Relaxed point defects in AgSc3S4Cl2 (P1)

Each is one defect in a periodic cell, named by the atoms that it adds and removes. Nearby atoms may have rearranged, and its site needn't be the most stable one. Unless it was free, the lattice is the bulk crystal's, which may come from another functional.

One Cl vacancy (Ag5Cl9S20Sc15, charge +1), loosely relaxed in r2SCAN:
49
Lattice="-0.443 6.3291 -7.8987 8.8367 7.8253 0 0.4835 -9.3216 -7.8987" pbc="T T T"
S 7.036 3.012 -15.532
S 5.211 1.242 -13.05
S 1.451 1.227 -13.043
Sc 3.333 2.98 -12.955
Sc 7.083 3.048 -12.984
Cl 0.108 -3.066 -12.87
Cl 5.195 4.723 -12.851
Cl 7.018 -0.749 -10.572
Cl 8.409 7.074 -10.565
Sc 8.931 0.955 -10.467
Sc 1.255 1.089 -10.493
Sc 5.373 1.109 -10.494
Cl 4.683 7.033 -10.544
Sc 6.502 8.773 -10.462
S 1.927 -5.104 -10.383
S 3.312 2.578 -10.407
S 7.106 2.81 -10.377
S 8.356 10.615 -10.379
S 1.446 0.91 -7.996
S 5.189 0.924 -7.991
Ag 5.584 -1.509 -7.865
S 8.898 0.935 -7.935
Ag -0.413 6.312 -7.902
Ag 3.277 6.318 -7.851
Ag 6.976 6.316 -7.895
S 2.847 8.766 -7.922
S 6.556 8.768 -7.933
Sc 1.91 -5.15 -7.773
Ag 1.882 -1.487 -7.787
Sc 3.31 2.661 -7.777
Sc 4.696 10.512 -7.78
Sc 7.045 2.688 -7.726
Sc 8.403 10.516 -7.731
S 3.746 -3.32 -7.631
S 1.447 4.473 -7.633
S 5.145 4.482 -7.631
S 8.876 4.506 -7.629
S 3.309 2.748 -5.166
S 7.013 2.758 -5.152
S 8.435 10.582 -5.158
Sc 1.465 4.516 -5.06
Sc 5.153 4.525 -5.059
Sc 8.868 4.53 -5.087
Cl 7.035 6.247 -4.967
Cl 1.938 -1.609 -4.929
Cl 3.31 6.286 -4.869
Cl 1.421 0.716 -2.649
Sc 3.289 2.442 -2.57
S 5.136 4.226 -2.487

One S vacancy (Ag5Cl10S19Sc15, charge +2), loosely relaxed in r2SCAN:
49
Lattice="-0.443 6.3291 -7.8987 8.8367 7.8253 0 0.4835 -9.3216 -7.8987" pbc="T T T"
S 6.916 2.921 -15.552
S 1.58 1.327 -13.096
S 5.077 1.324 -13.083
Sc 7.015 3.012 -12.953
Cl 5.161 4.773 -12.998
Cl 8.872 4.745 -12.874
Sc 3.336 3.12 -12.68
Cl 6.958 -0.788 -10.669
Sc 8.864 0.905 -10.56
Cl 8.457 7.064 -10.649
Sc 5.126 0.926 -10.455
Sc 1.453 0.963 -10.476
Cl 4.712 7.017 -10.542
Sc 6.585 8.743 -10.544
Cl 3.266 -0.77 -10.421
S 6.999 2.691 -10.409
S 8.442 10.562 -10.427
S 1.9 -5.157 -10.304
S 3.312 2.79 -10.311
S 8.742 0.804 -7.958
S 6.732 8.679 -7.958
Ag 1.043 -1.264 -7.891
Ag 6.439 -1.099 -7.868
S 5.102 0.977 -7.921
S 1.474 1.07 -7.939
Ag 7.037 6.213 -7.891
S 2.852 8.779 -7.886
Ag 8.363 14.013 -7.894
Sc 6.922 2.725 -7.803
Ag 3.325 6.349 -7.841
Sc 8.472 10.628 -7.814
Sc 1.72 -5.448 -7.745
Sc 3.316 2.763 -7.68
S 8.965 4.359 -7.67
Sc 4.895 10.223 -7.739
S 1.459 4.576 -7.577
S 5.163 4.558 -7.576
S 7.043 2.77 -5.186
S 8.411 10.605 -5.185
Cl 1.988 -1.553 -5.136
S 3.307 2.794 -5.113
Sc 8.931 4.51 -5.069
Sc 5.188 4.55 -4.97
Sc 1.44 4.559 -4.978
Cl 7.1 6.239 -4.99
Cl 3.33 6.256 -4.862
Cl 1.404 0.683 -2.659
Sc 3.289 2.396 -2.559
S 5.158 4.173 -2.404

One Ag vacancy (Ag4Cl10S20Sc15, charge -1), loosely relaxed in r2SCAN:
49
Lattice="-0.443 6.3291 -7.8987 8.8367 7.8253 0 0.4835 -9.3216 -7.8987" pbc="T T T"
S 1.462 1.263 -13.056
Cl 0.096 -3.109 -12.966
S 5.185 1.243 -13.047
Sc 7.078 3.008 -13
Sc 3.339 3.005 -12.944
Cl 5.209 4.735 -12.857
Cl 3.302 -0.764 -10.555
Cl 8.408 7.043 -10.578
Cl 7.021 -0.752 -10.53
Sc 1.438 0.956 -10.467
Sc 5.179 0.975 -10.459
Cl 4.678 7.064 -10.528
Sc 6.558 8.785 -10.466
S 1.907 -5.064 -10.394
Sc 8.895 0.971 -10.407
S 3.305 2.72 -10.378
S 7.03 2.75 -10.401
S 8.424 10.545 -10.378
Ag 1.924 -1.496 -7.895
Ag 5.699 -1.502 -7.906
S 1.444 0.926 -7.937
S 5.182 0.954 -7.931
S 8.882 0.982 -7.916
Ag 3.135 6.332 -7.896
Ag 6.967 6.326 -7.899
S 2.836 8.8 -7.918
S 6.567 8.765 -7.936
Sc 1.864 -5.122 -7.788
Sc 7.058 2.71 -7.794
Sc 4.718 10.541 -7.759
Sc 8.417 10.533 -7.756
Sc 3.284 2.691 -7.742
S 3.772 -3.303 -7.611
S 1.434 4.45 -7.625
S 5.135 4.516 -7.613
S 8.871 4.57 -7.601
S 6.567 12.301 -7.63
S 7.031 2.755 -5.155
S 3.318 2.727 -5.135
Sc 1.43 4.486 -5.099
Sc 5.166 4.493 -5.051
S 8.418 10.546 -5.138
Sc 8.888 4.517 -5.036
Cl 3.315 6.219 -4.96
Cl 1.934 -1.587 -4.919
Cl 7.033 6.237 -4.93
Cl 1.408 0.749 -2.596
Sc 3.253 2.467 -2.548
S 5.146 4.223 -2.481

One Sc vacancy (Ag5Cl10S20Sc14, charge -3), loosely relaxed in r2SCAN:
49
Lattice="-0.443 6.3291 -7.8987 8.8367 7.8253 0 0.4835 -9.3216 -7.8987" pbc="T T T"
S 1.404 1.245 -13.098
S 5.308 1.276 -13.092
Sc 7.093 2.986 -13.013
Cl 5.775 5.023 -13.013
Cl 0.286 -3.16 -12.923
Cl 3.363 -0.696 -10.683
Sc 1.539 1.031 -10.6
Sc 5.141 1.118 -10.598
Cl 8.466 7.031 -10.584
Cl 7.006 -0.707 -10.536
Sc 8.898 0.98 -10.452
Cl 4.695 6.986 -10.499
Sc 6.61 8.721 -10.488
S 1.943 -5.139 -10.398
S 7.087 2.804 -10.419
S 8.431 10.508 -10.373
S 3.312 2.785 -10.339
S 3.831 -3.398 -7.97
S 1.501 0.837 -8.004
S 5.256 1.009 -8.003
S 6.59 8.712 -7.953
S 8.913 1.068 -7.928
Ag 3.09 6.302 -7.88
Ag 6.982 6.287 -7.871
S 2.849 8.765 -7.875
Sc 3.305 2.637 -7.838
Sc 7.045 2.794 -7.795
Sc 8.497 10.388 -7.754
Sc 1.979 -5.029 -7.689
Ag 2.082 -1.571 -7.657
Ag 8.073 -1.153 -7.675
Sc 4.696 10.519 -7.687
S 6.651 12.162 -7.672
S 1.447 4.385 -7.601
S 5.131 4.512 -7.587
S 8.889 4.561 -7.639
Ag 4.947 -1.329 -7.455
S 7.051 2.729 -5.178
S 3.354 2.622 -5.118
Sc 1.506 4.373 -5.075
S 8.483 10.478 -5.133
Sc 0.158 -3.281 -5.041
Cl 1.67 -1.424 -4.965
Sc 5.187 4.405 -5.016
Cl 3.35 6.144 -4.935
Cl 6.972 6.183 -4.913
Cl 1.409 0.729 -2.485
Sc 3.302 2.424 -2.521
S 5.198 4.132 -2.486

One Sc vacancy (Ag5Cl10S20Sc14, charge -2, atomic moments summing to 0.7 μB), loosely relaxed in r2SCAN:
49
Lattice="-0.443 6.3291 -7.8987 8.8367 7.8253 0 0.4835 -9.3216 -7.8987" pbc="T T T"
S 1.432 1.277 -13.122
S 5.282 1.294 -13.11
Sc 7.109 2.996 -13.023
Cl 5.755 5.024 -13.013
Cl 0.273 -3.154 -12.95
Cl 3.366 -0.7 -10.66
Sc 1.542 1.032 -10.571
Sc 5.138 1.121 -10.598
Cl 8.48 7.048 -10.621
Cl 6.999 -0.689 -10.55
Sc 8.896 0.99 -10.466
Cl 4.705 7.001 -10.507
Sc 6.616 8.724 -10.505
S 1.96 -5.117 -10.38
S 3.308 2.785 -10.364
S 7.08 2.813 -10.427
S 8.434 10.514 -10.378
S 1.504 0.835 -8.001
S 5.255 1 -8.009
S 6.627 8.677 -7.961
S 8.878 1.053 -7.93
Ag 3.062 6.297 -7.881
Ag 7.007 6.251 -7.881
S 2.847 8.754 -7.88
S 3.843 -3.401 -7.824
Sc 3.303 2.644 -7.843
Sc 7.034 2.812 -7.808
Sc 8.507 10.396 -7.761
Sc 1.923 -5.102 -7.702
Ag 8.072 -1.179 -7.71
S 8.902 4.553 -7.652
Sc 4.77 10.411 -7.686
S 6.636 12.144 -7.686
Ag 2.074 -1.559 -7.589
S 1.444 4.386 -7.608
S 5.123 4.517 -7.592
Ag 4.943 -1.322 -7.369
S 7.06 2.743 -5.18
S 3.359 2.639 -5.127
Sc 1.504 4.386 -5.079
S 8.479 10.487 -5.139
Cl 1.707 -1.444 -4.959
Sc 5.188 4.427 -5.018
Sc 8.967 4.573 -5.044
Cl 3.349 6.15 -4.936
Cl 6.975 6.206 -4.919
Cl 1.396 0.738 -2.498
Sc 3.299 2.41 -2.529
S 5.18 4.151 -2.461

One interstitial Cl atom (Ag5Cl11S20Sc15, charge +1), loosely relaxed in r2SCAN:
51
Lattice="-0.443 6.3291 -7.8987 8.8367 7.8253 0 0.4835 -9.3216 -7.8987" pbc="T T T"
S 6.997 3.083 -15.534
S 5.242 1.295 -13.025
Sc 3.376 3.039 -12.963
Sc 7.065 3.098 -12.966
Cl 8.855 4.881 -13.022
S 1.521 1.235 -12.938
Cl 5.2 4.789 -12.879
Cl 2.074 -3.292 -10.591
Cl 6.921 -0.78 -10.568
Cl 4.858 7.062 -10.605
Cl 3.323 -0.626 -10.512
Sc 8.711 0.884 -10.536
Cl 8.478 7.139 -10.54
Sc 6.664 8.885 -10.452
Sc 1.489 1.082 -10.374
Sc 5.155 1.073 -10.449
S 3.343 2.849 -10.357
S 7.08 2.778 -10.374
S 8.473 10.674 -10.371
S 1.938 -5.269 -10.201
Ag 3.465 6.281 -8.054
S 8.898 0.884 -7.992
S 2.96 8.703 -7.975
Ag 5.349 -1.49 -7.859
S 5.17 0.986 -7.912
S 1.485 1.117 -7.853
S 6.664 8.858 -7.927
Sc 3.375 2.794 -7.754
Ag 6.954 6.401 -7.847
Sc 8.438 10.688 -7.759
Ag 1.023 -1.219 -7.733
Sc 7.072 2.653 -7.736
Sc 4.728 10.541 -7.733
S 0.157 -3.461 -7.603
S 3.728 -3.431 -7.59
S 5.287 4.508 -7.643
S 1.503 4.638 -7.637
Sc 1.987 -5.321 -7.531
Cl 3.525 6.387 -5.161
S 8.506 10.747 -5.15
S 7.087 2.784 -5.137
S 3.331 2.92 -5.146
Sc 5.272 4.587 -5.057
Sc 1.507 4.737 -5.119
Cl 1.989 -1.561 -4.976
Sc 8.967 4.526 -5.045
Cl 7.174 6.292 -4.986
Cl 1.462 0.92 -2.741
Sc 3.518 2.408 -2.613
S 5.187 4.284 -2.491
Ag 0.011 -0.045 -0.119

One interstitial Cl atom (Ag5Cl11S20Sc15, charge -1), loosely relaxed in r2SCAN:
51
Lattice="-0.443 6.3291 -7.8987 8.8367 7.8253 0 0.4835 -9.3216 -7.8987" pbc="T T T"
Ag 8.726 4.877 -15.647
S 7.052 3.017 -15.518
Cl 1.821 -2.119 -13.966
S 5.111 1.137 -13.076
S 1.468 1.219 -13.081
Sc 3.311 2.949 -12.959
Sc 6.955 2.877 -12.95
Cl 5.127 4.671 -12.862
Cl 8.488 4.603 -12.366
Cl 7.052 -0.79 -10.594
Cl 4.679 7.08 -10.606
Cl 3.235 -0.802 -10.51
Sc 5.143 0.879 -10.458
Sc 1.436 0.971 -10.473
Sc 8.909 1.003 -10.54
Cl 8.432 7.067 -10.462
Sc 6.579 8.77 -10.464
S 1.914 -5.025 -10.433
S 6.935 2.635 -10.375
S 3.319 2.684 -10.399
S 8.432 10.549 -10.402
S 2.911 8.874 -8.092
S 8.89 1.016 -8.027
Sc 1.929 -5.086 -7.851
Ag 1.87 -1.518 -7.891
Ag 5.667 -1.494 -7.903
S 1.45 0.927 -7.925
S 5.155 0.921 -7.916
Ag 6.969 6.339 -7.907
S 6.584 8.788 -7.925
Sc 3.278 2.69 -7.766
Sc 7.019 2.675 -7.807
Ag 3.414 6.378 -7.823
Sc 4.721 10.543 -7.825
Sc 8.466 10.531 -7.768
S 1.461 4.45 -7.75
S 3.776 -3.293 -7.633
S 5.161 4.504 -7.647
S 8.866 4.505 -7.641
S 7.086 2.675 -5.174
S 3.252 2.886 -5.204
S 8.494 10.674 -5.197
Sc 5.255 4.438 -5.082
Sc 8.925 4.461 -5.071
Sc 1.433 4.912 -5.148
Cl 7.139 6.202 -4.996
Cl 1.937 -1.616 -4.942
Cl 3.722 6.219 -4.621
Cl 1.43 0.779 -2.67
Sc 3.281 2.534 -2.676
S 5.239 4.212 -2.508

One interstitial S atom (Ag5Cl10S21Sc15, charge -2), loosely relaxed in r2SCAN:
51
Lattice="-0.443 6.3291 -7.8987 8.8367 7.8253 0 0.4835 -9.3216 -7.8987" pbc="T T T"
Ag 0.159 -2.95 -15.656
Sc 5.162 1.402 -15.592
S 7.036 3.04 -15.327
S 1.448 1.3 -13.053
S 5.07 1.299 -13.031
Sc 3.32 3.085 -12.885
Sc 6.987 2.948 -12.795
Cl 8.88 4.697 -12.733
Cl 5.213 4.758 -12.744
S 6.417 -0.843 -10.866
Cl 4.675 7.213 -10.567
Cl 3.062 -0.802 -10.529
Sc 8.629 0.306 -10.473
Cl 8.296 7.056 -10.46
Sc 1.355 0.958 -10.438
Sc 5.031 0.984 -10.379
Sc 6.552 8.872 -10.441
S 8.407 10.516 -10.368
S 1.914 -4.93 -10.341
S 7.049 2.543 -10.311
S 3.153 2.782 -10.325
Ag 5.664 -1.803 -8.704
S 8.939 0.928 -7.95
Ag 1.689 -1.525 -7.92
S 1.373 0.949 -7.877
Ag 5.698 6.653 -7.934
S 6.481 8.909 -7.877
S 2.877 8.956 -7.889
Sc 1.859 -5.01 -7.802
S 5.096 0.907 -7.816
Sc 7.008 2.576 -7.752
Ag 2.582 6.566 -7.847
Sc 3.286 2.625 -7.717
Sc 8.376 10.541 -7.696
S 3.737 -3.151 -7.577
S 5.139 4.383 -7.644
S 8.79 4.46 -7.629
S 1.434 4.442 -7.511
Cl 7.054 6.259 -5.18
S 3.359 2.834 -5.11
S 6.999 2.756 -5.121
Sc 8.856 4.515 -5.089
Sc 5.189 4.577 -5.089
S 8.406 10.523 -5.087
Cl 1.863 -1.559 -4.952
Cl 3.319 6.29 -5.023
Sc 1.425 4.482 -4.92
Cl 1.831 0.998 -2.842
Sc 3.356 2.797 -2.52
S 5.274 4.457 -2.48
Cl 8.443 7.161 -2.307

One interstitial S atom (Ag5Cl10S21Sc15, charge -1, atomic moments summing to 0.8 μB), loosely relaxed in r2SCAN:
51
Lattice="-0.443 6.3291 -7.8987 8.8367 7.8253 0 0.4835 -9.3216 -7.8987" pbc="T T T"
Ag 0.19 -2.985 -15.62
Sc 5.164 1.39 -15.6
S 7.025 3.062 -15.355
S 1.456 1.296 -13.043
S 5.094 1.293 -13
Sc 3.314 3.091 -12.91
Sc 6.995 2.981 -12.821
Cl 5.206 4.76 -12.776
Cl 8.9 4.704 -12.714
S 6.483 -0.89 -10.923
Cl 4.713 7.197 -10.573
Cl 3.099 -0.756 -10.535
Sc 8.778 0.572 -10.456
Cl 8.318 7.093 -10.465
Sc 1.354 0.989 -10.436
Sc 5.055 1.006 -10.367
Sc 6.565 8.89 -10.438
S 8.408 10.593 -10.367
S 1.808 -5.116 -10.35
S 7.05 2.586 -10.314
S 3.208 2.775 -10.326
Ag 5.631 -1.734 -8.686
Ag 5.714 6.635 -7.957
Ag 1.673 -1.515 -7.905
S 8.931 0.908 -7.909
S 1.37 0.955 -7.883
S 2.892 8.945 -7.884
S 6.49 8.907 -7.88
Sc 1.865 -5.041 -7.769
S 5.113 0.877 -7.839
Ag 2.619 6.558 -7.793
Sc 3.289 2.605 -7.709
Sc 7.013 2.585 -7.739
Sc 8.373 10.546 -7.711
S 3.723 -3.172 -7.598
S 5.13 4.368 -7.635
S 8.801 4.445 -7.641
S 1.437 4.44 -7.539
Cl 7.04 6.23 -5.22
S 7.006 2.746 -5.118
S 3.334 2.788 -5.106
Sc 5.175 4.545 -5.09
Sc 8.861 4.511 -5.104
S 8.399 10.529 -5.108
Cl 3.302 6.256 -4.969
Cl 1.859 -1.556 -4.948
Sc 1.42 4.468 -4.949
Cl 1.837 0.864 -2.724
Sc 3.356 2.708 -2.523
S 5.232 4.43 -2.474
Cl 8.155 7.37 -2.378

One interstitial Ag atom (Ag6Cl10S20Sc15, charge +1), loosely relaxed in r2SCAN:
51
Lattice="-0.443 6.3291 -7.8987 8.8367 7.8253 0 0.4835 -9.3216 -7.8987" pbc="T T T"
S 7.045 3.006 -15.505
S 5.212 1.252 -13.058
S 1.495 1.21 -13.039
Sc 3.338 3.013 -12.979
Sc 7.07 3.023 -12.919
Cl 5.207 4.731 -12.876
Cl 0.102 -3.069 -12.843
Cl 3.282 -0.762 -10.623
Cl 7.02 -0.776 -10.648
Cl 4.725 7.059 -10.584
Cl 8.408 7.079 -10.592
Sc 8.928 0.937 -10.519
Sc 1.457 1.013 -10.508
Sc 5.172 0.974 -10.528
Sc 6.567 8.825 -10.488
S 1.937 -5.118 -10.382
S 3.331 2.745 -10.392
S 7.052 2.695 -10.373
S 8.446 10.59 -10.402
Ag 0.478 -1.179 -8.026
S 8.922 0.891 -7.955
Ag 6.493 -1.102 -7.884
Ag 3.41 -0.956 -7.876
S 1.467 1.013 -7.913
S 5.146 0.956 -7.924
Ag -0.363 6.297 -7.863
Ag 3.345 6.317 -7.902
S 2.895 8.752 -7.949
S 6.632 8.902 -7.944
Sc 1.949 -5.186 -7.752
Sc 7.072 2.624 -7.757
Sc 3.304 2.755 -7.787
Sc 4.685 10.548 -7.78
Sc 8.462 10.642 -7.789
Ag 6.253 6.583 -7.712
S 3.754 -3.376 -7.611
S 5.212 4.424 -7.63
S 8.893 4.359 -7.608
S 1.493 4.56 -7.623
S 7.054 2.705 -5.15
S 3.317 2.75 -5.181
S 8.456 10.597 -5.182
Sc 8.932 4.476 -5.071
Cl 1.936 -1.603 -5.012
Sc 1.477 4.534 -5.017
Sc 5.209 4.474 -5.035
Cl 3.38 6.226 -4.978
Cl 7.096 6.207 -4.999
Cl 1.442 0.702 -2.685
Sc 3.299 2.433 -2.596
S 5.148 4.233 -2.499

One interstitial Sc atom (Ag5Cl10S20Sc16, charge +3), relaxed in r2SCAN:
51
Lattice="-0.443 6.3291 -7.8987 8.8367 7.8253 0 0.4835 -9.3216 -7.8987" pbc="T T T"
Ag 0.117 -3.022 -15.67
S 7.129 3 -15.459
S 5.256 1.187 -12.994
S 1.553 1.271 -12.995
Sc 3.482 2.964 -12.852
Sc 7.155 2.959 -12.899
Cl 0.156 -3.116 -12.756
Cl 5.31 4.697 -12.739
Cl 7.08 -0.824 -10.503
Sc 1.477 1.004 -10.462
Cl 4.811 7.065 -10.529
Cl 8.44 7.07 -10.543
Sc 9.021 0.849 -10.437
Sc 5.233 0.852 -10.407
Sc 6.611 8.849 -10.437
S 8.527 10.609 -10.35
S 1.982 -5.144 -10.316
S 7.096 2.615 -10.314
S 3.397 2.653 -10.32
Cl 3.145 -0.97 -10.165
Ag 7.226 5.02 -9.522
S 1.477 0.898 -7.858
S 9.002 0.904 -7.866
S 2.983 8.785 -7.883
S 6.682 8.882 -7.907
Sc 2.086 -1.554 -7.794
S 5.201 0.881 -7.849
Ag 3.17 6.353 -7.775
Sc 2.019 -5.232 -7.72
Ag 5.956 -1.442 -7.737
Sc 7.086 2.513 -7.661
Sc 3.36 2.668 -7.685
Sc 4.804 10.537 -7.741
Sc 8.515 10.587 -7.695
S 3.852 -3.285 -7.576
S 0.258 -3.244 -7.64
S 5.273 4.404 -7.606
S 1.545 4.482 -7.566
Ag 6.051 6.664 -7.456
Cl 2.08 -1.479 -5.245
S 3.411 2.745 -5.111
S 7.154 2.772 -5.116
S 8.53 10.544 -5.107
Sc 1.549 4.51 -4.965
Sc 5.251 4.517 -4.981
Sc 8.965 4.531 -4.995
Cl 3.429 6.261 -4.889
Cl 7.152 6.253 -4.934
Cl 1.538 0.647 -2.612
Sc 3.369 2.424 -2.537
S 5.207 4.254 -2.444

One interstitial Sc atom (Ag5Cl10S20Sc16, charge +2, atomic moments summing to 0.7 μB), loosely relaxed in r2SCAN:
51
Lattice="-0.443 6.3291 -7.8987 8.8367 7.8253 0 0.4835 -9.3216 -7.8987" pbc="T T T"
Ag 8.811 4.814 -15.636
S 5.263 1.14 -12.985
S 1.565 1.252 -13.008
Sc 3.48 2.948 -12.875
Sc 7.157 2.897 -12.9
Cl 0.147 -3.148 -12.756
Cl 5.331 4.669 -12.747
Cl 8.439 7.102 -10.589
Cl 7.083 -0.814 -10.492
Cl 4.816 7.071 -10.532
Sc 5.201 0.872 -10.396
Sc 9.009 0.866 -10.431
Sc 1.471 1.018 -10.45
Sc 6.604 8.876 -10.431
S 8.515 10.638 -10.355
S 1.978 -5.127 -10.321
S 7.078 2.631 -10.312
S 3.389 2.682 -10.319
Cl 3.184 -0.933 -10.179
Ag 7.309 5.027 -9.529
S 1.48 0.913 -7.851
S 9.009 0.919 -7.865
S 2.974 8.772 -7.885
S 6.7 8.867 -7.903
Sc 2.121 -1.522 -7.772
Ag 5.955 -1.441 -7.754
S 5.208 0.887 -7.827
Ag 3.17 6.343 -7.755
Sc 2.023 -5.21 -7.726
Sc 7.09 2.53 -7.662
Sc 3.357 2.683 -7.697
Sc 4.792 10.51 -7.726
Sc 8.523 10.588 -7.715
S 3.868 -3.297 -7.595
S 0.269 -3.219 -7.648
S 5.268 4.405 -7.608
S 1.524 4.503 -7.566
S 6.622 12.295 -7.562
Ag 6.042 6.654 -7.482
Cl 2.084 -1.497 -5.196
S 3.419 2.723 -5.114
S 7.164 2.758 -5.121
S 8.548 10.507 -5.107
Sc 1.557 4.479 -4.975
Sc 5.265 4.493 -4.975
Sc 8.985 4.525 -5.005
Cl 3.429 6.246 -4.887
Cl 7.14 6.241 -4.932
Cl 1.537 0.663 -2.599
Sc 3.366 2.439 -2.534
S 5.194 4.276 -2.439

Cl in place of one S atom (Ag5Cl11S19Sc15, charge +1), loosely relaxed in r2SCAN:
50
Lattice="-0.443 6.3291 -7.8987 8.8367 7.8253 0 0.4835 -9.3216 -7.8987" pbc="T T T"
Ag 8.855 4.778 -15.752
S 6.962 2.964 -15.521
S 1.497 1.193 -13.051
S 5.171 1.207 -13.04
Sc 3.334 2.959 -12.894
Sc 7.031 2.986 -12.93
Cl 5.155 4.695 -12.939
Cl 8.886 4.738 -12.846
Cl 7.003 -0.788 -10.617
Cl 4.72 7.033 -10.587
Cl 8.424 7.054 -10.577
Sc 8.893 0.932 -10.526
Sc 1.458 0.953 -10.46
Sc 6.574 8.775 -10.5
S 1.922 -5.139 -10.355
Cl 3.275 -0.782 -10.41
Sc 5.135 0.924 -10.445
S 7.015 2.695 -10.386
S 3.316 2.751 -10.402
S 8.438 10.562 -10.413
S 8.864 0.892 -7.955
S 5.116 0.984 -7.906
S 1.466 1.076 -7.923
Ag 3.347 6.291 -7.895
Ag 6.947 6.318 -7.883
S 2.859 8.707 -7.939
S 6.628 8.772 -7.944
Sc 1.888 -5.282 -7.76
Ag 0.98 -1.232 -7.773
Ag 6.409 -1.098 -7.834
Sc 6.984 2.683 -7.78
Sc 3.312 2.779 -7.767
Sc 4.735 10.389 -7.751
Sc 8.436 10.617 -7.805
Cl 3.76 -3.412 -7.64
S 8.928 4.381 -7.642
S 5.189 4.531 -7.606
S 1.443 4.575 -7.607
S 7.026 2.746 -5.167
S 3.311 2.784 -5.169
S 8.433 10.597 -5.181
Cl 1.982 -1.633 -5.06
Sc 8.926 4.463 -5.056
Sc 1.455 4.547 -5.014
Sc 5.184 4.532 -5.006
Cl 7.102 6.219 -4.985
Cl 3.337 6.26 -4.911
Cl 1.408 0.689 -2.691
Sc 3.287 2.4 -2.603
S 5.143 4.189 -2.457

Cl in place of one Ag atom (Ag4Cl11S20Sc15, charge -2), loosely relaxed in r2SCAN:
50
Lattice="-0.443 6.3291 -7.8987 8.8367 7.8253 0 0.4835 -9.3216 -7.8987" pbc="T T T"
S 7.016 2.804 -15.344
S 5.12 1.218 -12.98
S 1.487 1.287 -13.012
Cl 0.097 -3.187 -12.91
Sc 7.09 2.891 -12.861
Sc 3.368 3.025 -12.92
Cl 5.273 4.694 -12.761
Cl 6.71 -0.785 -10.822
Cl 8.424 7.068 -10.572
Cl 3.248 -0.764 -10.528
Cl 4.756 7.129 -10.491
Sc 1.443 0.985 -10.429
Sc 5.128 1.003 -10.393
Sc 6.589 8.832 -10.429
S 1.867 -5.145 -10.337
S 7.107 2.603 -10.315
S 3.292 2.759 -10.323
S 8.453 10.571 -10.313
Sc 8.936 0.632 -10.228
Ag 6.205 -1.412 -8.012
Ag 1.713 6.67 -8.031
Ag 2.017 -1.53 -7.93
S 1.491 0.895 -7.891
S 5.243 0.898 -7.861
Ag 6.868 6.293 -7.937
S 6.56 8.727 -7.889
S 2.799 8.826 -7.875
Sc 1.897 -4.978 -7.774
S 8.934 1.168 -7.723
Sc 3.373 2.641 -7.683
Sc 7.065 2.761 -7.748
Sc 4.69 10.484 -7.677
S 3.858 -3.252 -7.572
S 5.151 4.483 -7.604
S 8.877 4.65 -7.576
Sc 8.433 10.428 -7.639
S 1.488 4.302 -7.517
S 3.436 2.778 -5.109
S 7.048 2.798 -5.103
Sc 5.189 4.575 -5.077
Sc 1.461 4.429 -5.01
Sc 8.92 4.518 -4.994
Cl 3.293 6.228 -4.97
S 8.453 10.457 -5.046
Cl 1.955 -1.603 -4.943
Cl 7.105 6.263 -4.939
Cl 1.795 0.857 -3.099
Sc 3.377 2.585 -2.511
S 5.227 4.32 -2.435
Cl 8.56 7.763 -1.199

Cl in place of one Sc atom (Ag5Cl11S20Sc14, charge -2), loosely relaxed in r2SCAN:
50
Lattice="-0.443 6.3291 -7.8987 8.8367 7.8253 0 0.4835 -9.3216 -7.8987" pbc="T T T"
S 5.213 1.282 -13.035
Sc 7.091 3.01 -13.008
Sc 3.391 3.095 -13.029
Cl 0.134 -3.109 -12.93
S 1.534 1.474 -12.905
Cl 5.34 4.785 -12.864
Cl 4.788 7.111 -10.681
Cl 3.323 -0.635 -10.621
Sc 8.944 1.002 -10.613
Cl 8.503 7.168 -10.64
Cl 6.959 -0.696 -10.549
Sc 5.187 1.115 -10.459
Sc 6.613 8.844 -10.457
S 1.896 -5.148 -10.409
Sc 1.489 1.12 -10.445
S 7.128 2.788 -10.388
S 3.376 2.888 -10.365
S 8.429 10.677 -10.371
S 8.393 0.366 -8.152
Ag 1.922 -1.534 -7.962
S 1.501 0.966 -7.912
S 5.213 1.095 -7.93
Ag 3.703 6.354 -7.922
S 2.954 8.653 -7.945
S 6.616 8.799 -7.945
Ag 4.848 -1.263 -7.799
Sc 3.312 2.751 -7.761
Ag 7.005 6.409 -7.829
Sc 4.621 10.475 -7.762
Sc 8.454 10.547 -7.797
Sc 7.265 2.732 -7.721
S 3.768 -3.374 -7.628
S 5.244 4.445 -7.578
S 1.522 4.534 -7.582
S 8.817 4.692 -7.612
S 6.538 12.257 -7.618
Cl 0.789 -6.398 -6.891
S 8.445 10.528 -5.209
S 3.353 2.732 -5.146
S 7.1 2.82 -5.132
Sc 8.949 4.645 -5.105
Cl 2.007 -1.458 -5.004
Sc 1.502 4.48 -4.994
Sc 5.194 4.493 -5.023
Cl 3.343 6.219 -4.895
Cl 7.003 6.286 -4.842
Cl 1.43 0.704 -2.684
Sc 3.289 2.476 -2.477
S 5.162 4.241 -2.471
Ag 0.042 -0.416 -0.434
